Crystal record: Mg3HgTe2Se2 (Cmm2)

Mg3HgTe2Se2 was modelled from Mg3HgTe4 (P-43m; itself a constructed crystal) by replacing 50% of the Te by Se in an ordered pattern.

How was it computed?
HSE06: hybrid DFT (VASP), gave the structure
r2SCAN: meta-GGA DFT (VASP), relaxed for itself
PET-OMat-S: machine-learned potential, relaxed for itself

Computing times, on virtual CPUs of a shared Intel Xeon server
Method | k-points | One run
HSE06 (VASP) | 2×2×2 | not given
r2SCAN (VASP) | 4×4×4 | not given
MS2 (GPAW) | 4×4×4 | 5.5 min on 2 CPUs
mBEEF (VASP) | 4×4×4 | not given
PBE0 (VASP) | 3×3×3 | not given
PET-OMat-S | n/a | under 1 s on 1 CPU
One run is the wall time to compute the 8-atom cell from scratch, at fixed geometry with those k-points, plus any analysis of its bands, orbitals and charges, which differs between methods. Semilocal runs correct the energies, forces and stresses of HSE06 (VASP) and PBE0 (VASP) for a coarse k-mesh, and a single run's time leaves them out.

Spin-orbit coupling is left out of the properties listed below, though the crystal holds Hg and Te. The HSE06 k-mesh is coarse, which can put its gap about 0.1 eV off.

What does the calculation predict?
Band gap (eV): HSE06 gives 1.87, r2SCAN gives 1.45
Formation energy (eV/atom): HSE06 gives −0.973, r2SCAN gives −0.979, PET-OMat-S gives −0.825
Volume per atom (Å³): HSE06 gives 30.38, r2SCAN gives 30.41, PET-OMat-S gives 31.28
Bulk modulus (GPa): HSE06 gives 43, r2SCAN gives 43, PET-OMat-S gives 38

In HSE06 the gap is direct; the valence edge is mainly Te p. PBE0 typically makes a semiconductor's gap 0.5 eV too wide. The hybrid PBE0 in the program VASP disagrees on the band gap, giving 2.46 eV. All-electron LDA (VWN) in the program FLEUR disagrees on the band gap, giving 0.90 eV.

What is known of its stability?
At 0 K, PBEsol in the program VASP finds no imaginary vibration at the zone centre. Its HSE06 energy of mixing from Mg3HgTe4 and Mg3HgSe4 in the P-43m structure is +16 meV/atom.

Where are the atoms?
{"space_group": "Cmm2 (No. 35)", "abc_angstrom": [8.832, 8.844, 6.224], "angles": [90, 90, 90], "sites": [["Mg", "2b", 0, 0.5, 0.0371], ["Mg", "4c", 0.25, 0.25, 0.4778], ["Se", "4e", 0, 0.2521, 0.2583], ["Te", "4d", 0.2613, 0, 0.7471], ["Hg", "2a", 0, 0, 0.9967]]}